Relaxed surfaces of NiRhP6 (C2/m)

Miller indices refer to the conventional cell with roughly a = 11.2 Å, b = 8.0 Å, c = 8.0 Å, beta = 134.8°. A slab's termination, or an adsorbate's site, needn't be the most stable one. Unless it was free, the lattice is the bulk crystal's, which may come from another functional.

A (10-1) slab (4 Ni, 24 P and 4 Rh atoms), relaxed in RPBE with the first 16 atoms held:
32
Lattice="8.0144 0 0 0 8.0033 0 0 0 21.2798" pbc="T T F"
P 1.038 0 6.043
P 6.848 0 6.176
P 7.912 2.946 6.376
P 7.912 5.058 6.376
Rh 1.942 1.97 6.923
Rh 1.942 6.033 6.923
Ni 6.026 1.97 6.977
Ni 6.026 6.033 6.977
P 4.041 1.126 7.672
P 2.883 4.002 7.72
P 5.184 4.002 7.664
P 4.041 6.878 7.672
P 6.898 1.152 8.789
P 6.898 6.851 8.789
P 1.146 1.152 8.855
P 1.146 6.851 8.855
P 4.017 1.137 10.001
P 2.896 4.002 9.999
P 5.179 4.002 9.962
P 4.017 6.866 10.001
Ni 2.06 2.011 10.753
Rh 6.049 2.001 10.838
Ni 2.06 5.992 10.753
Rh 6.049 6.002 10.838
P 0.113 2.978 11.196
P 0.113 5.026 11.196
P 1.181 0 11.543
P 7.053 0 11.532
P 2.823 2.875 12.833
P 2.823 5.129 12.833
P 5.044 2.895 12.866
P 5.044 5.109 12.866

A (10-1) slab (4 Ni, 24 P and 4 Rh atoms), relaxed in RPBE with the first 16 atoms held:
32
Lattice="8.0144 0 0 0 8.0033 0 0 0 21.2798" pbc="T T F"
P 2.809 2.874 5.906
P 5.026 2.898 5.931
P 2.809 5.129 5.906
P 5.026 5.105 5.931
P 1.154 0 7.197
P 7.03 0 7.251
P 0.087 2.978 7.552
P 0.087 5.025 7.552
Ni 2.026 2.001 7.956
Rh 6.033 2.001 7.956
Ni 2.026 6.002 7.956
Rh 6.033 6.002 7.956
P 4.004 1.126 8.807
P 2.86 4.002 8.799
P 4.004 6.878 8.807
P 5.162 4.002 8.855
P 1.167 1.143 9.903
P 6.907 1.125 9.93
P 1.167 6.86 9.903
P 6.907 6.878 9.93
P 4.007 1.135 11.135
P 2.864 4.002 11.115
P 4.007 6.868 11.135
P 5.146 4.002 11.165
Ni 6.011 1.959 11.77
Ni 6.011 6.044 11.77
Rh 1.914 1.968 11.857
Rh 1.914 6.035 11.857
P 7.882 2.946 12.369
P 7.882 5.058 12.369
P 6.822 0 12.565
P 1.005 0 12.722

A (10-1) slab with H added as an adsorbate (1 H, 4 Ni, 24 P and 4 Rh atoms), relaxed in RPBE with the first 16 atoms held:
33
Lattice="0 8.0033 0 -8.0144 0 0 0 0 21.2798" pbc="T T F"
P -6.976 0 6.043
P -1.166 0 6.176
P -0.102 2.946 6.376
P -0.102 5.058 6.376
Rh -6.072 1.97 6.923
Rh -6.072 6.033 6.923
Ni -1.989 1.97 6.977
Ni -1.989 6.033 6.977
P -3.973 1.126 7.672
P -5.132 4.002 7.72
P -2.83 4.002 7.664
P -3.973 6.878 7.672
P -1.116 1.152 8.789
P -1.116 6.851 8.789
P -6.868 1.152 8.855
P -6.868 6.851 8.855
P -2.831 3.991 9.929
P -3.999 1.146 10.009
P -5.112 4.007 9.984
P -4.003 6.873 10.003
Ni -5.953 2.017 10.765
Rh -1.965 2.013 10.85
Ni -5.951 6 10.776
Rh -1.969 5.997 10.835
P -7.903 2.981 11.156
P -7.899 5.026 11.186
P -6.832 0.001 11.588
P -0.962 0.004 11.564
P -5.126 2.916 12.815
P -2.991 5.077 12.766
P -5.225 5.157 12.9
P -2.895 2.854 12.962
H -2.508 5.612 14.002

A (10-1) slab with H added as an adsorbate (1 H, 4 Ni, 24 P and 4 Rh atoms), relaxed in RPBE with the first 16 atoms held:
33
Lattice="0 8.0033 0 -8.0144 0 0 0 0 21.2798" pbc="T T F"
P -6.976 0 6.043
P -1.166 0 6.176
P -0.102 2.946 6.376
P -0.102 5.058 6.376
Rh -6.072 1.97 6.923
Rh -6.072 6.033 6.923
Ni -1.989 1.97 6.977
Ni -1.989 6.033 6.977
P -3.973 1.126 7.672
P -5.132 4.002 7.72
P -2.83 4.002 7.664
P -3.973 6.878 7.672
P -1.116 1.152 8.789
P -1.116 6.851 8.789
P -6.868 1.152 8.855
P -6.868 6.851 8.855
P -5.116 4.018 9.95
P -2.839 3.997 9.946
P -4.004 1.126 10.003
P -4.005 6.855 10.007
Ni -5.966 1.999 10.768
Rh -1.979 1.998 10.843
Ni -5.966 5.991 10.772
Rh -1.974 5.989 10.846
P -7.914 2.97 11.19
P -7.908 5.019 11.184
P -0.966 7.997 11.546
P -6.83 8 11.639
P -5.093 2.923 12.697
P -2.976 5.063 12.85
P -5.2 5.149 12.888
P -2.877 2.835 12.973
H -5.727 2.371 13.858

A (10-1) slab with OH added as an adsorbate (1 H, 4 Ni, 1 O, 24 P and 4 Rh atoms), relaxed in RPBE with the first 16 atoms held:
34
Lattice="0 8.0033 0 -8.0144 0 0 0 0 21.2798" pbc="T T F"
P -6.976 0 6.043
P -1.166 0 6.176
P -0.102 2.946 6.376
P -0.102 5.058 6.376
Rh -6.072 1.97 6.923
Rh -6.072 6.033 6.923
Ni -1.989 1.97 6.977
Ni -1.989 6.033 6.977
P -3.973 1.126 7.672
P -5.132 4.002 7.72
P -2.83 4.002 7.664
P -3.973 6.878 7.672
P -1.116 1.152 8.789
P -1.116 6.851 8.789
P -6.868 1.152 8.855
P -6.868 6.851 8.855
P -2.834 4.015 9.933
P -4.003 1.131 10.005
P -5.113 3.992 9.982
P -3.997 6.859 10.008
Ni -5.953 2.001 10.778
Rh -1.975 2.015 10.84
Ni -5.948 5.984 10.764
Rh -1.961 5.994 10.846
P -7.9 2.982 11.181
P -7.902 5.026 11.152
P -6.83 0 11.591
P -0.963 8.001 11.586
P -2.982 2.919 12.776
P -5.095 5.074 12.791
P -5.215 2.843 12.903
P -2.878 5.148 12.97
H -1.732 1.602 14.001
O -2.423 2.262 14.19

A (10-1) slab with OH added as an adsorbate (1 H, 4 Ni, 1 O, 24 P and 4 Rh atoms), relaxed in RPBE with the first 16 atoms held:
34
Lattice="0 8.0033 0 -8.0144 0 0 0 0 21.2798" pbc="T T F"
P -6.976 0 6.043
P -1.166 0 6.176
P -0.102 2.946 6.376
P -0.102 5.058 6.376
Rh -6.072 1.97 6.923
Rh -6.072 6.033 6.923
Ni -1.989 1.97 6.977
Ni -1.989 6.033 6.977
P -3.973 1.126 7.672
P -5.132 4.002 7.72
P -2.83 4.002 7.664
P -3.973 6.878 7.672
P -1.116 1.152 8.789
P -1.116 6.851 8.789
P -6.868 1.152 8.855
P -6.868 6.851 8.855
P -2.838 3.997 9.945
P -4.007 1.129 10.005
P -5.116 4.022 9.957
P -4.009 6.859 10.006
Ni -5.961 2.007 10.769
Rh -1.973 1.998 10.837
Ni -5.968 5.999 10.781
Rh -1.98 5.993 10.848
P -7.914 2.979 11.162
P -7.911 5.025 11.187
P -0.965 8 11.542
P -6.823 0.002 11.68
P -5.083 2.912 12.714
P -2.994 5.044 12.825
P -5.214 5.138 12.899
P -2.868 2.826 12.968
H -6.268 1.443 13.819
O -5.791 2.268 14.057

A (10-1) slab (6 Ni, 36 P and 6 Rh atoms), relaxed in RPBE with the first 24 atoms held:
48
Lattice="8.0144 0 0 0 8.0033 0 0 0 25.2842" pbc="T T F"
P 0.997 0 6.049
P 6.814 0 6.152
P 7.884 2.945 6.406
P 7.884 5.059 6.406
Rh 1.919 1.969 6.93
Rh 1.919 6.035 6.93
Ni 6.014 1.956 7.01
Ni 6.014 6.047 7.01
P 4.008 1.132 7.639
P 5.153 4.002 7.604
P 4.008 6.872 7.639
P 2.864 4.002 7.654
P 6.903 1.133 8.851
P 1.158 1.153 8.878
P 1.158 6.851 8.878
P 6.903 6.87 8.851
P 5.162 4.002 9.924
P 4.004 1.126 9.973
P 2.86 4.002 9.98
P 4.004 6.878 9.973
Ni 2.026 2.001 10.824
Rh 6.033 2.001 10.824
Ni 2.026 6.002 10.824
Rh 6.033 6.002 10.824
P 1.186 0 11.702
P 6.907 0 11.74
P 0.054 2.87 11.671
P 0.054 5.134 11.671
P 2.896 2.859 12.774
P 5.143 2.866 12.815
P 2.896 5.144 12.774
P 5.143 5.137 12.815
P 1.148 0 13.998
P 6.882 0 14.036
P -0.001 2.873 13.998
P -0.001 5.13 13.998
Ni 6.042 2.013 14.726
Ni 6.042 5.991 14.726
Rh 2.03 2.005 14.805
Rh 2.03 5.999 14.805
P 4.108 1.028 15.162
P 4.108 6.975 15.162
P 3.051 4.002 15.597
P 5.174 4.002 15.665
P 6.828 1.127 16.778
P 6.828 6.876 16.778
P 1.05 1.118 16.854
P 1.05 6.885 16.854

A (10-1) slab (6 Ni, 36 P and 6 Rh atoms), relaxed in RPBE with the first 24 atoms held:
48
Lattice="8.0144 0 0 0 8.0033 0 0 0 25.2842" pbc="T T F"
P 1.062 1.115 5.922
P 1.062 6.888 5.922
P 6.84 1.128 5.981
P 6.84 6.875 5.981
P 5.186 4.002 7.093
P 3.062 4.002 7.183
P 4.12 1.028 7.59
P 4.12 6.976 7.59
Rh 2.039 2 7.97
Ni 6.059 2.006 8.033
Rh 2.039 6.003 7.97
Ni 6.059 5.998 8.033
P 1.16 0 8.806
P 6.895 0 8.755
P 0.01 2.872 8.777
P 0.01 5.131 8.777
P 5.169 2.85 9.924
P 5.169 5.154 9.924
P 2.906 2.85 9.991
P 2.906 5.154 9.991
P 1.192 0 11.116
P 6.905 0 11.06
P 0.049 2.876 11.108
P 0.049 5.127 11.108
Ni 2.032 2.007 11.948
Rh 6.032 2.004 11.938
Ni 2.032 5.996 11.948
Rh 6.032 5.999 11.938
P 3.994 1.138 12.811
P 3.994 6.865 12.811
P 2.859 4.002 12.875
P 5.172 4.002 12.914
P 6.901 1.133 13.923
P 1.158 1.153 13.901
P 1.158 6.85 13.901
P 6.901 6.87 13.923
P 4.009 1.131 15.146
P 4.009 6.872 15.146
P 2.87 4.002 15.179
P 5.162 4.002 15.22
Ni 6.018 1.953 15.776
Ni 6.018 6.05 15.776
Rh 1.918 1.963 15.86
Rh 1.918 6.041 15.86
P 7.886 2.943 16.38
P 7.886 5.06 16.38
P 6.81 0 16.638
P 0.99 0 16.73

A (10-1) slab with O added as an adsorbate (6 Ni, 1 O, 36 P and 6 Rh atoms), relaxed in RPBE with the first 24 atoms held:
49
Lattice="0 8.0033 0 -8.0144 0 0 0 0 25.2842" pbc="T T F"
P -7.018 0 6.049
P -1.201 0 6.152
P -0.131 2.945 6.406
P -0.131 5.059 6.406
Rh -6.095 1.969 6.93
Rh -6.095 6.035 6.93
Ni -2.001 1.956 7.01
Ni -2.001 6.047 7.01
P -4.007 1.132 7.639
P -2.861 4.002 7.604
P -4.007 6.872 7.639
P -5.15 4.002 7.654
P -1.111 1.133 8.851
P -6.856 1.153 8.878
P -6.856 6.851 8.878
P -1.111 6.87 8.851
P -2.852 4.002 9.924
P -4.011 1.126 9.973
P -5.154 4.002 9.98
P -4.011 6.878 9.973
Ni -5.988 2.001 10.824
Rh -1.981 2.001 10.824
Ni -5.988 6.002 10.824
Rh -1.981 6.002 10.824
P -6.824 0.003 11.678
P -1.107 -0.001 11.723
P -7.963 2.872 11.68
P -7.965 5.137 11.685
P -5.118 2.857 12.782
P -2.867 2.864 12.824
P -5.116 5.141 12.776
P -2.867 5.136 12.825
P -1.128 0.011 13.991
P -0.003 2.871 14.009
P -0.002 5.13 14.022
P -6.862 7.995 13.97
Rh -5.991 1.994 14.813
Ni -1.968 2.012 14.753
Rh -5.976 5.997 14.805
Ni -1.959 6.006 14.751
P -3.906 1.022 15.175
P -3.901 6.975 15.169
P -4.962 4.001 15.609
P -2.836 4.019 15.677
P -7.043 1.003 16.745
P -1.224 1.157 16.844
P -1.132 6.854 16.85
P -6.862 6.815 16.936
O -1.778 6.216 18.049

A (10-1) slab with O added as an adsorbate (6 Ni, 1 O, 36 P and 6 Rh atoms), relaxed in RPBE with the first 24 atoms held:
49
Lattice="0 8.0033 0 -8.0144 0 0 0 0 25.2842" pbc="T T F"
P -7.018 0 6.049
P -1.201 0 6.152
P -0.131 2.945 6.406
P -0.131 5.059 6.406
Rh -6.095 1.969 6.93
Rh -6.095 6.035 6.93
Ni -2.001 1.956 7.01
Ni -2.001 6.047 7.01
P -4.007 1.132 7.639
P -2.861 4.002 7.604
P -4.007 6.872 7.639
P -5.15 4.002 7.654
P -1.111 1.133 8.851
P -6.856 1.153 8.878
P -6.856 6.851 8.878
P -1.111 6.87 8.851
P -2.852 4.002 9.924
P -4.011 1.126 9.973
P -5.154 4.002 9.98
P -4.011 6.878 9.973
Ni -5.988 2.001 10.824
Rh -1.981 2.001 10.824
Ni -5.988 6.002 10.824
Rh -1.981 6.002 10.824
P -1.106 0.004 11.72
P -7.961 2.872 11.675
P -7.965 5.137 11.682
P -6.828 8 11.682
P -5.121 2.857 12.78
P -2.865 2.856 12.824
P -5.113 5.138 12.775
P -2.865 5.129 12.825
P -6.861 0.007 13.958
P -0.001 2.873 13.997
P -0.004 5.131 14.01
P -1.122 7.984 14.012
Ni -1.968 1.998 14.736
Rh -5.986 2.003 14.817
Rh -5.999 6.018 14.817
Ni -1.98 5.982 14.755
P -3.916 1.024 15.152
P -3.915 6.979 15.21
P -4.979 4.011 15.615
P -2.859 3.999 15.672
P -1.027 0.982 16.621
P -6.876 1.121 16.917
P -6.939 6.816 16.9
P -1.242 6.794 16.857
O -6.411 6.182 18.158

A (10-1) slab with O added as an adsorbate (6 Ni, 1 O, 36 P and 6 Rh atoms), relaxed in RPBE with the first 24 atoms held:
49
Lattice="0 8.0033 0 -8.0144 0 0 0 0 25.2842" pbc="T T F"
P -6.952 1.115 5.922
P -6.952 6.888 5.922
P -1.175 1.128 5.981
P -1.175 6.875 5.981
P -2.828 4.002 7.093
P -4.953 4.002 7.183
P -3.895 1.028 7.59
P -3.895 6.976 7.59
Rh -5.976 2 7.97
Ni -1.955 2.006 8.033
Rh -5.976 6.003 7.97
Ni -1.955 5.998 8.033
P -6.854 0 8.806
P -1.12 0 8.755
P -8.005 2.872 8.777
P -8.005 5.131 8.777
P -2.846 2.85 9.924
P -2.846 5.154 9.924
P -5.108 2.85 9.991
P -5.108 5.154 9.991
P -6.822 0 11.116
P -1.109 0 11.06
P -7.966 2.876 11.108
P -7.966 5.127 11.108
Rh -1.988 2.003 11.938
Rh -1.988 6 11.938
Ni -5.986 2.01 11.951
Ni -5.986 5.993 11.951
P -4.023 1.136 12.801
P -4.023 6.867 12.801
P -5.17 4.002 12.875
P -2.857 4.002 12.914
P -6.864 1.148 13.905
P -1.103 1.132 13.926
P -6.864 6.856 13.905
P -1.103 6.871 13.926
P -4.01 1.126 15.13
P -4.01 6.877 15.13
P -5.165 4.002 15.177
P -2.878 4.002 15.208
Rh -6.112 1.954 15.85
Ni -2.014 1.95 15.75
Rh -6.112 6.049 15.85
Ni -2.014 6.053 15.75
P -0.148 2.938 16.356
P -0.148 5.066 16.356
P -6.928 0 16.788
P -1.286 0 16.842
O -1.804 0 18.262

A (10-1) slab with O2H added as an adsorbate (1 H, 6 Ni, 2 O, 36 P and 6 Rh atoms), relaxed in RPBE with the first 24 atoms held:
51
Lattice="0 8.0033 0 -8.0144 0 0 0 0 25.2842" pbc="T T F"
P -7.018 0 6.049
P -1.201 0 6.152
P -0.131 2.945 6.406
P -0.131 5.059 6.406
Rh -6.095 1.969 6.93
Rh -6.095 6.035 6.93
Ni -2.001 1.956 7.01
Ni -2.001 6.047 7.01
P -4.007 1.132 7.639
P -2.861 4.002 7.604
P -4.007 6.872 7.639
P -5.15 4.002 7.654
P -1.111 1.133 8.851
P -6.856 1.153 8.878
P -6.856 6.851 8.878
P -1.111 6.87 8.851
P -2.852 4.002 9.924
P -4.011 1.126 9.973
P -5.154 4.002 9.98
P -4.011 6.878 9.973
Ni -5.988 2.001 10.824
Rh -1.981 2.001 10.824
Ni -5.988 6.002 10.824
Rh -1.981 6.002 10.824
P -6.819 0.001 11.671
P -1.102 0 11.703
P -7.966 2.87 11.679
P -7.966 5.13 11.681
P -5.121 2.861 12.782
P -2.872 2.862 12.823
P -5.118 5.144 12.784
P -2.866 5.139 12.831
P -1.128 0.016 13.956
P -0.01 2.861 14.001
P -0.007 5.118 14.005
P -6.87 7.997 13.958
Rh -6.004 1.987 14.815
Ni -1.98 1.998 14.754
Rh -5.998 5.998 14.813
Ni -1.971 5.992 14.766
P -3.921 1.019 15.173
P -3.92 6.971 15.189
P -4.999 3.996 15.625
P -2.863 3.994 15.695
P -1.054 6.948 16.672
P -6.974 1.071 16.836
P -1.205 1.169 16.844
P -6.85 6.831 16.946
H -2.114 4.612 18.044
O -1.786 6.503 18.123
O -1.366 5.115 18.445

A (10-1) slab with O2H added as an adsorbate (1 H, 6 Ni, 2 O, 36 P and 6 Rh atoms), relaxed in RPBE with the first 24 atoms held:
51
Lattice="0 8.0033 0 -8.0144 0 0 0 0 25.2842" pbc="T T F"
P -7.018 0 6.049
P -1.201 0 6.152
P -0.131 2.945 6.406
P -0.131 5.059 6.406
Rh -6.095 1.969 6.93
Rh -6.095 6.035 6.93
Ni -2.001 1.956 7.01
Ni -2.001 6.047 7.01
P -4.007 1.132 7.639
P -2.861 4.002 7.604
P -4.007 6.872 7.639
P -5.15 4.002 7.654
P -1.111 1.133 8.851
P -6.856 1.153 8.878
P -6.856 6.851 8.878
P -1.111 6.87 8.851
P -2.852 4.002 9.924
P -4.011 1.126 9.973
P -5.154 4.002 9.98
P -4.011 6.878 9.973
Ni -5.988 2.001 10.824
Rh -1.981 2.001 10.824
Ni -5.988 6.002 10.824
Rh -1.981 6.002 10.824
P -6.818 0.003 11.67
P -1.102 0.002 11.705
P -7.966 2.869 11.68
P -7.967 5.129 11.68
P -5.12 2.859 12.784
P -2.87 2.861 12.826
P -5.118 5.143 12.78
P -2.867 5.138 12.83
P -1.124 0.019 13.955
P -0.01 2.861 14.005
P -0.007 5.119 14.005
P -6.868 7.998 13.955
Rh -6.005 1.986 14.815
Ni -1.976 1.999 14.759
Rh -5.995 5.996 14.806
Ni -1.973 5.994 14.762
P -3.919 1.021 15.17
P -3.92 6.976 15.156
P -4.988 3.994 15.63
P -2.852 3.997 15.713
P -1.046 6.925 16.66
P -6.987 1.079 16.838
P -1.211 1.158 16.849
P -6.854 6.831 16.94
O -1.468 6.211 18.121
H -3.175 5.356 18.191
O -2.936 6.293 18.368

A (10-1) slab with N added as an adsorbate (1 N, 4 Ni, 24 P and 4 Rh atoms), relaxed in RPBE with the first 16 atoms held:
33
Lattice="0 8.0033 0 -8.0144 0 0 0 0 21.2798" pbc="T T F"
P -6.976 0 6.043
P -1.166 0 6.176
P -0.102 2.946 6.376
P -0.102 5.058 6.376
Rh -6.072 1.97 6.923
Rh -6.072 6.033 6.923
Ni -1.989 1.97 6.977
Ni -1.989 6.033 6.977
P -3.973 1.126 7.672
P -5.132 4.002 7.72
P -2.83 4.002 7.664
P -3.973 6.878 7.672
P -1.116 1.152 8.789
P -1.116 6.851 8.789
P -6.868 1.152 8.855
P -6.868 6.851 8.855
P -2.821 4.002 9.936
P -3.99 1.136 9.997
P -5.098 4.002 10.022
P -3.99 6.868 9.997
Ni -5.941 1.983 10.769
Rh -1.947 2.003 10.827
Ni -5.942 6.02 10.768
Rh -1.947 6.001 10.827
P -7.87 2.977 11.169
P -7.87 5.027 11.17
P -6.828 0 11.468
P -0.953 0 11.518
P -3.002 2.929 12.793
P -3.002 5.075 12.794
P -5.141 2.507 13.226
P -5.141 5.495 13.227
N -5.739 4.001 13.518

A (10-1) slab with N added as an adsorbate (1 N, 4 Ni, 24 P and 4 Rh atoms), relaxed in RPBE with the first 16 atoms held:
33
Lattice="0 8.0033 0 -8.0144 0 0 0 0 21.2798" pbc="T T F"
P -5.205 2.874 5.906
P -2.988 2.898 5.931
P -5.205 5.129 5.906
P -2.988 5.105 5.931
P -6.861 0 7.197
P -0.984 0 7.251
P -7.927 2.978 7.552
P -7.927 5.025 7.552
Ni -5.988 2.001 7.956
Rh -1.981 2.001 7.956
Ni -5.988 6.002 7.956
Rh -1.981 6.002 7.956
P -4.011 1.126 8.807
P -5.154 4.002 8.799
P -4.011 6.878 8.807
P -2.852 4.002 8.855
P -6.864 1.143 9.942
P -6.864 6.861 9.942
P -1.109 1.126 9.97
P -1.109 6.878 9.97
P -4.02 1.14 11.104
P -5.163 4.002 11.091
P -4.02 6.864 11.104
P -2.89 4.002 11.157
Ni -2.054 1.959 11.771
Ni -2.054 6.045 11.771
Rh -6.072 1.972 11.877
Rh -6.072 6.032 11.877
P -0.147 2.948 12.344
P -0.148 5.057 12.345
P -1.643 0.001 12.901
P -6.613 0.001 13.012
N -0.158 0.001 13.482
